Relaxed point defects in SbNaO2 (C2/c)

Each is one defect in a periodic cell, named by the atoms that it adds and removes. Nearby atoms may have rearranged, and its site needn't be the most stable one. Unless it was free, the lattice is the bulk crystal's, which may come from another functional.

O in place of one Sb atom (Na32O65Sb31, charge +1), loosely relaxed in r2SCAN+rVV10:
128
Lattice="10.9834 0 -0.016 3.6948 0 11.5998 1.8474 -16.1751 5.7999" pbc="T T T"
Na 2.531 -2.861 1.443
Na 8.032 -2.736 1.436
Na 5.127 -0.857 1.354
Na 10.927 -0.809 1.527
O 6.326 -6.038 2.624
O 11.817 -6.04 2.635
O 9.024 -5.363 2.634
O 3.529 -5.302 2.611
O 1.123 -2.3 3.15
O 3.846 -1.494 3.11
O 9.341 -1.457 3.118
O 6.63 -2.37 3.183
Sb 4.726 -9.548 4.169
Sb 10.269 -9.825 4.264
Na 10.328 -6.419 4.337
Na 4.833 -6.307 4.325
Na 2.085 -4.743 4.324
Na 7.585 -4.726 4.308
Sb 4.818 -2.731 4.316
Sb 10.33 -2.703 4.299
Sb 2.109 -1.006 4.274
Sb 7.563 -1.044 4.304
Sb 2.106 -11.421 4.351
Sb 7.392 -11.342 4.409
O 2.985 -9.982 5.391
O 11.266 -1.391 5.447
O 11.267 -11.031 5.49
O 5.757 -10.576 5.518
O 8.573 -10.211 5.531
O 3.027 -2.277 5.484
O 8.537 -2.263 5.509
O 5.765 -1.418 5.468
O 6.236 -15.06 5.942
O 3.361 -5.978 6.039
O 8.843 -5.983 6.025
O 11.637 -5.29 6.017
O 6.146 -5.235 6.038
O 11.739 -14.732 6.111
O 8.887 -13.754 6.124
O 3.733 -13.194 6.568
Sb 6.942 -13.722 7.079
Na 4.236 -10.982 7.127
Na 12.414 -9.705 7.106
Sb 9.824 -15.139 7.198
Na 9.746 -11.608 7.161
Na 7.091 -9.622 7.153
Sb 7.133 -6.464 7.238
Sb 12.641 -6.49 7.229
Sb 4.385 -4.76 7.226
Sb 9.897 -4.791 7.209
Na 7.114 -2.751 7.238
Na 12.63 -2.749 7.223
Na 9.856 -1.063 7.215
Na 4.35 -0.998 7.204
Sb 12.633 -13.631 7.484
O 4.753 -13.14 7.555
O 7.961 -14.907 8.303
O 10.708 -13.827 8.395
O 10.915 -5.989 8.425
O 5.426 -5.937 8.442
O 8.129 -5.225 8.416
O 13.609 -5.226 8.407
O 13.441 -14.957 8.558
O 13.746 -10.605 8.817
O 10.957 -10.287 8.83
O 5.518 -9.962 8.844
O 8.202 -10.958 8.88
O 5.73 -2.263 8.991
O 11.218 -2.319 8.973
O 2.995 -1.407 9.008
O 8.5 -1.405 9.012
O 6.309 -13.009 9.682
Na 4.08 -13.802 9.928
Sb 12.149 -11.404 9.993
Sb 6.485 -11.174 9.989
Sb 9.349 -9.805 10.087
Na 3.948 -6.254 10.136
Na 9.426 -6.35 10.107
Na 12.167 -4.712 10.134
Na 9.296 -13.404 10.157
Sb 3.764 -9.546 10.158
Na 6.693 -4.697 10.153
Sb 3.951 -2.699 10.171
Sb 9.41 -2.732 10.161
Sb 12.153 -1.053 10.159
Sb 6.675 -0.995 10.189
Na 12.172 -15.416 10.307
Na 6.838 -15.244 10.303
O 10.35 -11.089 11.207
O 4.853 -10.904 11.179
O 7.643 -10.431 11.349
O 13.118 -10.23 11.292
O 7.615 -2.319 11.314
O 13.134 -2.321 11.303
O 10.394 -1.49 11.348
O 4.902 -1.404 11.339
O 7.942 -6.04 11.813
O 13.435 -6.034 11.82
O 10.733 -5.339 11.819
O 10.76 -14.834 11.942
O 13.563 -13.885 11.866
O 5.246 -5.273 11.861
O 5.327 -14.971 12.007
O 8.034 -13.907 11.956
Na 14.421 -11.654 12.937
Sb 11.701 -13.466 13.016
Na 11.664 -9.953 13.009
Na 6.146 -9.909 13.032
Sb 11.722 -6.57 13.018
Sb 6.229 -6.539 13.026
Sb 8.992 -4.849 13.011
Sb 8.967 -15.178 13.142
Sb 14.424 -15.206 13.074
Sb 6.192 -13.53 13.052
Na 8.921 -11.656 13.054
Sb 14.451 -4.847 13.051
O 12.683 -14.644 14.244
O 15.409 -13.941 14.236
O 7.185 -14.673 14.327
O 9.937 -13.861 14.256
O 15.628 -10.439 14.644
O 7.473 -10.911 14.692
O 10.165 -10.213 14.665
O 12.909 -11.119 14.779
Na 5.598 -15.385 15.828
Na 11.281 -15.369 15.813
Na 13.963 -13.291 15.899
Na 8.493 -13.777 16.123

O in place of one Sb atom (Na32O65Sb31, charge +3), loosely relaxed in r2SCAN+rVV10:
128
Lattice="10.9834 0 -0.016 3.6948 0 11.5998 1.8474 -16.1751 5.7999" pbc="T T T"
Na 8.302 -2.843 1.655
Na 5.427 -1.413 1.679
Na 11.052 -0.717 1.676
Na 2.718 -3.136 1.764
O 6.449 -6.092 2.815
O 0.94 -6.037 2.832
O 3.631 -5.314 2.785
O 9.129 -5.316 2.76
O 1.189 -2.426 3.329
O 3.908 -1.699 3.277
O 9.456 -1.409 3.292
O 6.754 -2.508 3.393
Sb 10.097 -9.707 4.144
Sb 7.426 -11.47 4.228
Sb 2.035 -10.935 4.239
Sb 4.886 -9.535 4.15
Sb 2.195 -1.099 4.392
Sb 7.612 -1.038 4.395
Na 10.433 -6.295 4.507
Na 4.947 -6.229 4.543
Na 2.175 -4.734 4.519
Na 7.677 -4.717 4.462
Sb 10.374 -2.697 4.495
Sb 4.895 -2.804 4.59
O 11.306 -10.875 5.3
O 5.75 -10.788 5.407
O 8.546 -10.28 5.402
O 3.03 -9.891 5.473
O 5.827 -1.395 5.615
O 11.37 -1.406 5.609
O 3.118 -2.261 5.696
O 8.619 -2.12 5.702
O 3.047 -13.126 5.818
O 11.41 -14.602 6.016
O 8.499 -14.015 5.978
O 8.96 -6.029 6.203
O 3.481 -5.892 6.243
O 11.741 -5.231 6.235
O 6.286 -5.192 6.261
Sb 6.651 -14.103 6.89
Na 4.18 -11.273 7.018
Na 7.04 -9.664 7.03
Sb 9.704 -15.208 7.135
Na 9.691 -11.632 7.117
Na 12.37 -9.647 7.15
Sb 12.34 -13.405 7.337
Na 7.094 -2.665 7.302
Na 4.422 -0.814 7.345
Sb 7.235 -6.519 7.382
Sb 12.77 -6.446 7.419
Sb 9.966 -4.828 7.421
Na 12.698 -2.761 7.372
Na 9.929 -1.011 7.374
Sb 4.532 -4.754 7.478
O 7.494 -15.372 8.02
O 13.296 -14.713 8.333
O 10.303 -13.738 8.258
O 5.549 -6.008 8.629
O 11.052 -5.984 8.623
O 8.262 -5.387 8.632
O 2.774 -5.21 8.646
O 8.15 -11.011 8.721
O 13.702 -10.721 8.714
O 5.449 -10.077 8.656
O 10.891 -10.294 8.769
O 11.295 -2.33 9.139
O 5.917 -1.786 9.095
O 6.119 -13.076 9.171
O 3.047 -1.289 9.153
O 8.645 -1.184 9.415
Sb 6.43 -11.305 9.764
Na 3.945 -13.812 9.912
Sb 12.079 -11.432 9.934
Sb 9.254 -9.849 9.981
Sb 3.745 -9.647 10.016
Na 12.244 -15.45 10.212
Na 6.795 -15.257 10.199
Na 9.462 -13.326 10.252
Na 9.561 -6.494 10.281
Na 4.074 -6.381 10.306
Na 12.298 -4.852 10.326
Sb 9.564 -2.782 10.284
Sb 4.14 -2.429 10.333
Sb 12.218 -1.033 10.336
Na 6.845 -4.93 10.356
Sb 6.937 -0.993 10.536
O 4.81 -11.085 10.982
O 10.277 -11.062 11.155
O 7.558 -10.609 11.178
O 13.093 -10.24 11.184
O 5.12 -0.985 11.413
O 13.4 -2.126 11.501
O 7.703 -2.389 11.587
O 10.619 -1.789 11.597
O 10.755 -14.7 11.755
O 7.991 -13.943 11.819
O 13.547 -13.93 11.761
O 5.285 -14.825 11.876
O 8.07 -6.168 12.022
O 13.562 -6.096 11.985
O 5.374 -5.369 12.028
O 10.844 -5.436 11.977
Na 14.383 -11.656 12.813
Na 6.121 -9.91 12.775
Sb 11.754 -13.422 12.863
Na 8.872 -11.658 12.945
Na 11.6 -9.907 12.866
Sb 9.016 -15.159 12.994
Sb 14.456 -15.19 13.003
Sb 6.217 -13.527 13.026
Sb 6.342 -6.602 13.247
Sb 11.866 -6.613 13.21
Sb 9.128 -4.937 13.169
Sb 14.589 -4.876 13.173
O 12.663 -14.668 14.103
O 15.389 -13.846 14.129
O 9.887 -13.744 14.081
O 7.184 -14.837 14.172
O 15.575 -10.29 14.429
O 12.882 -11.019 14.606
O 10.128 -10.265 14.57
O 7.383 -10.777 14.687
Na 11.238 -15.161 15.654
Na 8.327 -13.548 15.811
Na 5.664 -15.186 15.935
Na 13.956 -13.44 15.853
O 6.011 -12.869 16.148
O 9.369 -15.424 16.987

O in place of one Sb atom (Na32O65Sb31, charge -1), loosely relaxed in r2SCAN+rVV10:
128
Lattice="10.9834 0 -0.016 3.6948 0 11.5998 1.8474 -16.1751 5.7999" pbc="T T T"
Na 2.549 -2.782 1.432
Na 8.066 -2.644 1.429
Na 5.201 -0.849 1.37
Na 10.979 -0.718 1.543
O 6.349 -6.03 2.633
O 3.554 -5.294 2.626
O 0.86 -6.031 2.665
O 9.048 -5.38 2.652
O 1.14 -2.295 3.15
O 3.862 -1.51 3.114
O 9.37 -1.468 3.129
O 6.65 -2.379 3.181
Sb 4.722 -9.526 4.222
Sb 2.088 -11.411 4.317
Sb 10.259 -9.776 4.302
Na 10.354 -6.431 4.342
Na 4.858 -6.314 4.332
Na 2.108 -4.709 4.349
Na 7.609 -4.704 4.327
Sb 4.825 -2.749 4.314
Sb 10.353 -2.727 4.289
Sb 7.578 -1.053 4.308
Sb 2.107 -1.009 4.305
Sb 7.4 -11.321 4.371
O 2.991 -10.045 5.444
O 11.236 -11.042 5.473
O 5.761 -10.576 5.535
O 8.566 -10.214 5.547
O 3.038 -2.327 5.475
O 8.545 -2.311 5.495
O 11.305 -1.467 5.475
O 5.773 -1.45 5.476
O 6.374 -15.225 5.879
O 3.378 -6.009 6.047
O 8.865 -6.026 6.036
O 6.166 -5.292 6.043
O 11.655 -5.327 6.03
O 11.643 -14.743 6.148
O 3.339 -14.11 6.098
O 8.888 -13.754 6.124
O 4.441 -13.367 6.822
Sb 6.883 -13.756 6.971
Na 4.246 -11.152 7.15
Na 12.407 -9.849 7.132
Na 9.764 -11.723 7.169
Na 7.082 -9.736 7.196
Sb 7.154 -6.518 7.243
Sb 12.66 -6.532 7.239
Sb 4.412 -4.8 7.237
Sb 9.911 -4.825 7.225
Na 7.143 -2.687 7.25
Na 12.641 -2.729 7.208
Na 4.378 -0.968 7.221
Na 9.87 -1.016 7.164
Sb 9.817 -15.1 7.262
Sb 12.779 -13.63 7.373
O 7.846 -14.874 8.324
O 10.939 -6.02 8.438
O 8.151 -5.289 8.43
O 13.634 -5.274 8.42
O 10.616 -13.815 8.493
O 5.451 -5.985 8.451
O 13.4 -14.982 8.576
O 13.732 -10.674 8.867
O 10.915 -10.327 8.854
O 5.473 -9.975 8.857
O 11.248 -2.336 8.95
O 8.159 -11.042 8.985
O 5.776 -2.306 9.005
O 3.03 -1.479 8.983
O 8.546 -1.391 8.995
Na 3.961 -13.833 9.917
Na 8.885 -13.3 9.882
O 6.104 -12.948 9.945
Sb 12.088 -11.423 10.07
Sb 6.406 -11.116 10.094
Sb 9.307 -9.782 10.085
Sb 3.67 -9.486 10.144
Na 9.448 -6.36 10.122
Na 6.723 -4.672 10.149
Sb 9.436 -2.735 10.133
Sb 12.217 -1.087 10.141
Na 11.942 -15.246 10.156
Na 3.972 -6.258 10.15
Na 12.206 -4.674 10.152
Sb 4.002 -2.747 10.157
Sb 6.693 -0.982 10.199
Na 6.767 -15.261 10.274
O 10.319 -10.95 11.291
O 4.81 -10.691 11.28
O 13.056 -10.137 11.291
O 13.149 -2.416 11.258
O 7.65 -2.322 11.298
O 10.445 -1.542 11.333
O 7.604 -10.321 11.391
O 4.919 -1.47 11.361
O 7.968 -6.033 11.828
O 13.464 -6.045 11.84
O 10.759 -5.348 11.825
O 8.093 -13.933 11.911
O 13.62 -13.827 11.915
O 5.271 -5.275 11.871
O 5.356 -15.021 12.055
O 10.9 -14.999 12.09
Sb 6.231 -13.534 13.018
Sb 11.72 -13.474 13.033
Na 14.416 -11.575 12.971
Na 11.627 -9.866 13.025
Sb 11.743 -6.576 13.031
Sb 6.256 -6.527 13.042
Sb 9.021 -4.832 13.019
Sb 8.994 -15.197 13.134
Sb 14.451 -15.16 13.124
Na 8.927 -11.614 13.076
Na 6.133 -9.808 13.074
Sb 14.47 -4.842 13.065
O 9.947 -13.859 14.237
O 7.234 -14.657 14.295
O 12.765 -14.519 14.322
O 15.478 -13.912 14.26
O 12.896 -10.969 14.725
O 7.465 -10.841 14.687
O 15.626 -10.329 14.667
O 10.14 -10.125 14.686
Na 11.4 -15.425 15.794
Na 5.769 -15.208 15.987
Na 14.039 -13.345 15.996
Na 8.583 -13.823 16.125

O in place of one Sb atom (Na32O65Sb31, charge -3), loosely relaxed in r2SCAN+rVV10:
128
Lattice="10.9834 0 -0.016 3.6948 0 11.5998 1.8474 -16.1751 5.7999" pbc="T T T"
Na 7.934 -2.51 1.352
Na 10.669 -1.092 1.364
Na 5.22 -0.591 1.432
Na 2.545 -2.701 1.456
O 0.823 -6.055 2.585
O 6.296 -6.052 2.569
O 9.021 -5.445 2.595
O 3.514 -5.277 2.584
O 6.477 -2.057 3.097
O 9.256 -1.664 3.116
O 1.051 -2.603 3.21
O 3.635 -1.393 3.282
Sb 2.105 -11.399 4.297
Sb 7.575 -11.356 4.304
Sb 10.349 -9.672 4.34
Sb 4.823 -9.642 4.345
Na 10.335 -6.472 4.292
Na 4.786 -6.429 4.257
Na 7.557 -5.002 4.293
Na 2.033 -4.799 4.276
Sb 4.86 -2.607 4.326
Sb 7.573 -0.85 4.254
Sb 10.073 -2.891 4.411
Sb 1.905 -1.373 4.417
O 11.315 -10.967 5.487
O 5.797 -10.937 5.481
O 3.094 -10.16 5.5
O 8.6 -10.171 5.521
O 8.458 -2.209 5.5
O 11.252 -1.731 5.55
O 5.781 -1.381 5.529
O 11.231 -15.468 5.556
O 3.049 -2.291 5.665
O 3.272 -13.548 5.849
O 6.374 -14.838 6.011
O 8.824 -6.128 6.001
O 3.329 -6.005 5.967
O 6.12 -5.468 5.958
O 11.593 -5.375 5.966
O 9.126 -13.854 6.294
Sb 4.429 -4.837 7.147
Sb 3.65 -14.861 7.223
Sb 7.304 -13.635 7.195
Na 4.224 -11.695 7.166
Na 9.87 -11.563 7.235
Na 7.04 -9.924 7.176
Na 12.568 -9.91 7.18
Sb 7.118 -6.634 7.222
Sb 12.625 -6.522 7.204
Sb 9.836 -4.866 7.175
Na 4.359 -0.665 7.193
Na 7.144 -2.476 7.293
Na 9.973 -0.854 7.271
Sb 10.614 -14.895 7.442
Na 12.707 -2.835 7.413
O 12.74 -15.086 7.882
O 13.601 -5.207 8.323
O 4.637 -13.633 8.363
O 10.78 -13.223 8.45
O 5.404 -6.046 8.388
O 10.918 -5.997 8.4
O 8.117 -5.373 8.385
O 7.702 -14.869 8.63
O 13.809 -10.869 8.883
O 8.352 -10.771 8.882
O 5.55 -10.127 8.881
O 11.067 -10.075 8.897
O 3.161 -1.456 8.932
O 11.204 -2.524 9.039
O 8.531 -1.345 9.027
O 5.891 -2.49 9.157
Na 5.815 -15.143 9.753
Na 9.141 -13.547 10
Na 12.411 -14.711 10.077
Sb 12.04 -11.351 10.077
Sb 6.633 -11.287 10.062
Sb 3.811 -9.629 10.084
Sb 9.359 -9.543 10.059
Na 3.909 -6.338 10.071
Na 9.433 -6.315 10.101
Na 6.687 -4.653 10.052
Na 12.152 -4.555 10.079
Sb 3.958 -2.77 10.139
Sb 12.268 -0.869 10.089
O 3.537 -15.709 10.211
Sb 9.503 -2.613 10.197
Na 3.953 -13.002 10.324
Sb 6.652 -1.003 10.269
O 13.135 -2.262 11.228
O 4.83 -10.86 11.275
O 10.331 -10.726 11.298
O 13.136 -10.115 11.281
O 7.616 -10.04 11.265
O 10.482 -1.28 11.309
O 4.931 -1.623 11.416
O 7.729 -2.078 11.493
O 13.41 -6.04 11.756
O 7.938 -5.938 11.777
O 5.221 -5.311 11.79
O 10.735 -5.27 11.799
O 10.902 -14.764 11.917
O 5.374 -14.563 11.897
O 13.571 -13.56 11.997
O 8.221 -13.565 12.075
Na 8.923 -11.371 12.947
Sb 11.701 -6.578 12.927
Sb 9.005 -15.102 13.026
Sb 14.514 -15.014 12.964
Na 14.418 -11.427 13.011
Na 6.154 -9.812 12.998
Na 11.683 -9.825 12.992
Sb 6.246 -6.52 12.972
Sb 14.44 -4.859 12.981
Sb 8.992 -4.783 13.001
Sb 11.7 -13.397 13.109
Sb 6.303 -13.335 13.116
O 7.201 -14.734 14.185
O 12.749 -14.624 14.228
O 15.476 -13.822 14.224
O 10.023 -14.045 14.321
O 7.526 -10.76 14.67
O 13.009 -10.817 14.703
O 4.721 -10.146 14.727
O 10.237 -10.128 14.726
Na 11.411 -15.345 15.939
Na 5.789 -14.91 15.998
Na 14.023 -13.536 16.002
Na 8.748 -13.594 16.124

O in place of one Sb atom (Na32O65Sb31, charge -5), loosely relaxed in r2SCAN+rVV10:
128
Lattice="10.9834 0 -0.016 3.6948 0 11.5998 1.8474 -16.1751 5.7999" pbc="T T T"
Na 8.011 -2.355 1.341
Na 10.761 -1.085 1.443
Na 5.284 -0.573 1.461
Na 2.543 -2.304 1.559
O 11.798 -6.066 2.629
O 6.312 -6.014 2.65
O 3.516 -5.373 2.656
O 9.022 -5.366 2.652
O 6.546 -2.098 3.013
O 9.313 -1.54 3.168
O 1.076 -2.173 3.296
O 3.776 -1.33 3.281
Sb 2.158 -11.41 4.336
Sb 4.819 -9.568 4.329
Na 10.305 -6.422 4.333
Sb 4.752 -2.757 4.264
Sb 7.531 -1.046 4.322
Sb 7.542 -11.317 4.366
Sb 10.378 -9.697 4.351
Na 4.83 -6.318 4.365
Na 2.08 -4.739 4.392
Na 7.57 -4.662 4.366
Sb 10.294 -2.774 4.355
Sb 2.036 -0.981 4.593
O 3.073 -2.895 5.417
O 8.396 -2.51 5.39
O 11.335 -10.982 5.517
O 5.823 -10.766 5.534
O 3.105 -10.111 5.504
O 8.62 -10.135 5.538
O 5.745 -1.608 5.537
O 11.128 -1.591 5.671
O 6.444 -14.81 5.943
O 3.378 -13.39 5.942
O 8.809 -6.068 6.021
O 11.629 -5.468 6.022
O 3.362 -6.133 6.103
O 6.114 -5.312 6.07
O 9.134 -13.647 6.271
Na 4.3 -11.639 7.147
Sb 10.506 -14.861 7.246
Sb 7.125 -13.548 7.228
Na 12.593 -9.996 7.22
Na 7.082 -9.823 7.211
Sb 9.897 -4.876 7.204
Na 7.117 -2.792 7.244
Na 12.619 -2.766 7.241
Na 4.39 -0.784 7.167
Sb 3.707 -14.854 7.269
Na 9.87 -11.628 7.288
Sb 12.613 -6.666 7.252
Sb 7.109 -6.551 7.254
Sb 4.335 -4.864 7.295
Na 9.84 -0.775 7.28
O 12.613 -15.009 7.357
O 5.02 -13.597 8.208
O 10.876 -6.122 8.415
O 8.116 -5.311 8.426
O 10.787 -13.336 8.514
O 5.425 -6.068 8.48
O 13.582 -5.439 8.463
O 7.736 -14.797 8.562
O 3.121 -1.56 8.828
O 2.854 -10.991 8.935
O 8.364 -10.725 8.892
O 5.564 -10.137 8.901
O 11.088 -10.117 8.94
O 8.523 -1.518 8.971
O 11.213 -2.776 9.094
O 5.867 -2.492 9.114
O 3.434 -15.444 9.395
Na 5.97 -15.17 9.774
Na 12.253 -14.806 9.782
Sb 12.232 -0.939 9.941
Na 9.161 -13.737 9.995
Sb 12.025 -11.423 10.112
Sb 6.662 -11.307 10.064
Sb 3.81 -9.704 10.099
Sb 9.38 -9.551 10.111
Na 9.405 -6.31 10.139
Na 6.663 -4.655 10.132
Na 12.155 -4.691 10.103
Sb 3.958 -2.749 10.137
Na 3.938 -13.215 10.177
Na 3.921 -6.425 10.16
Sb 9.502 -2.699 10.224
Sb 6.706 -1.017 10.182
O 13.178 -2.163 11.212
O 10.479 -1.292 11.236
O 4.854 -10.897 11.291
O 10.331 -10.761 11.341
O 13.142 -10.19 11.303
O 7.635 -10.061 11.29
O 4.931 -1.515 11.332
O 7.708 -2.071 11.478
O 7.918 -6.018 11.84
O 13.415 -6.042 11.841
O 5.209 -5.369 11.838
O 10.714 -5.335 11.84
O 10.826 -14.756 11.891
O 5.297 -14.543 11.87
O 13.52 -13.624 11.921
O 8.095 -13.694 11.97
Sb 8.957 -15.093 13.045
Sb 14.459 -14.983 13.029
Sb 11.664 -13.357 13.006
Na 8.949 -11.461 13.014
Na 14.442 -11.492 13.022
Na 6.179 -9.859 13.019
Na 11.713 -9.852 13.021
Sb 6.228 -6.57 13.034
Sb 11.694 -6.552 13.045
Sb 14.46 -4.85 13.041
Sb 6.259 -13.334 13.079
Sb 8.953 -4.806 13.051
O 7.114 -14.721 14.201
O 12.662 -14.54 14.216
O 9.898 -13.811 14.189
O 15.401 -13.657 14.166
O 13.036 -10.883 14.748
O 7.558 -10.768 14.699
O 4.746 -10.179 14.745
O 10.254 -10.077 14.744
Na 13.961 -13.285 15.923
Na 8.741 -13.711 16.104
Na 11.789 -15.215 16.199
Na 5.72 -14.802 16.237
O 14.597 -15.404 16.803

O in place of one Sb atom (Na32O65Sb31, charge +2, atomic moments summing to 0.8 μB), loosely relaxed in r2SCAN+rVV10:
128
Lattice="10.9834 0 -0.016 3.6948 0 11.5998 1.8474 -16.1751 5.7999" pbc="T T T"
Na 5.276 -1.094 1.536
Na 2.665 -2.956 1.63
Na 8.184 -2.736 1.574
Na 11.029 -0.699 1.627
O 6.406 -6.053 2.745
O 3.599 -5.278 2.727
O 9.099 -5.331 2.731
O 0.911 -6.024 2.773
O 3.902 -1.568 3.238
O 6.704 -2.416 3.303
O 1.178 -2.342 3.252
O 9.434 -1.388 3.255
Sb 10.141 -9.753 4.225
Sb 4.896 -9.521 4.202
Sb 7.434 -11.464 4.278
Sb 2.08 -10.985 4.28
Na 7.659 -4.708 4.418
Sb 10.369 -2.703 4.405
Sb 2.169 -1.056 4.381
Sb 7.596 -1.035 4.397
Na 10.417 -6.317 4.456
Na 4.912 -6.226 4.46
Na 2.153 -4.699 4.457
Sb 4.88 -2.776 4.469
O 11.348 -10.956 5.349
O 5.78 -10.747 5.463
O 8.585 -10.323 5.478
O 3.055 -9.926 5.522
O 3.087 -2.3 5.612
O 8.592 -2.222 5.622
O 5.821 -1.451 5.595
O 11.342 -1.438 5.57
O 5.995 -15.312 5.737
O 3.144 -13.152 5.853
O 8.72 -13.998 5.971
O 11.539 -14.652 6.067
O 8.932 -6.035 6.15
O 3.444 -5.945 6.17
O 11.716 -5.251 6.168
O 6.248 -5.233 6.178
Sb 6.868 -13.955 6.89
Na 4.229 -11.299 7.087
Na 7.074 -9.707 7.113
Sb 9.789 -15.238 7.186
Na 9.72 -11.699 7.179
Na 12.405 -9.702 7.201
Sb 7.206 -6.524 7.335
Na 12.695 -2.796 7.333
Na 7.119 -2.722 7.298
Na 9.916 -1.111 7.312
Na 4.412 -0.916 7.316
Sb 12.428 -13.439 7.38
Sb 12.729 -6.468 7.36
Sb 4.491 -4.772 7.379
Sb 9.944 -4.822 7.355
O 7.763 -15.136 8.143
O 10.461 -13.798 8.329
O 13.389 -14.741 8.381
O 5.511 -6 8.561
O 11.01 -5.99 8.561
O 8.219 -5.35 8.561
O 2.729 -5.22 8.567
O 5.468 -10.051 8.742
O 8.156 -11.056 8.829
O 13.737 -10.732 8.781
O 10.907 -10.333 8.811
O 11.284 -2.412 9.115
O 5.842 -2.121 9.101
O 3.035 -1.414 9.086
O 8.613 -1.287 9.219
O 6.037 -13.041 9.459
Sb 6.417 -11.262 9.902
Na 3.936 -13.841 9.978
Sb 12.104 -11.442 9.995
Sb 9.276 -9.858 10.036
Sb 3.731 -9.586 10.062
Na 12.205 -15.409 10.199
Na 6.788 -15.189 10.211
Na 9.415 -13.355 10.234
Na 9.523 -6.425 10.24
Sb 12.214 -1.077 10.248
Na 4.03 -6.313 10.257
Na 6.78 -4.808 10.264
Na 12.249 -4.738 10.252
Sb 9.478 -2.757 10.279
Sb 4.086 -2.571 10.296
Sb 6.83 -0.93 10.355
O 4.819 -10.916 11.123
O 10.291 -11.072 11.212
O 13.081 -10.2 11.225
O 7.582 -10.541 11.276
O 13.295 -2.221 11.439
O 5.017 -1.138 11.376
O 7.673 -2.28 11.468
O 10.517 -1.629 11.501
O 10.76 -14.708 11.797
O 13.546 -13.916 11.831
O 5.284 -14.885 11.933
O 8.001 -13.943 11.872
O 8.029 -6.088 11.949
O 13.524 -6.05 11.937
O 10.815 -5.366 11.928
O 5.335 -5.301 11.974
Sb 11.733 -13.445 12.947
Na 14.394 -11.645 12.863
Na 11.608 -9.899 12.918
Na 6.126 -9.823 12.855
Sb 9.02 -15.201 13.01
Sb 14.436 -15.215 13.048
Na 8.859 -11.674 12.999
Sb 6.216 -13.581 13.071
Sb 11.82 -6.575 13.14
Sb 9.086 -4.873 13.115
Sb 14.542 -4.841 13.144
Sb 6.309 -6.542 13.17
O 9.894 -13.825 14.143
O 7.185 -14.904 14.195
O 12.665 -14.685 14.165
O 15.4 -13.906 14.19
O 15.597 -10.311 14.498
O 10.143 -10.243 14.625
O 12.891 -11.006 14.653
O 7.401 -10.745 14.713
Na 11.329 -15.346 15.757
Na 8.424 -13.748 15.927
Na 14.013 -13.492 15.925
Na 5.676 -15.263 15.953
O 6.141 -12.912 16.165
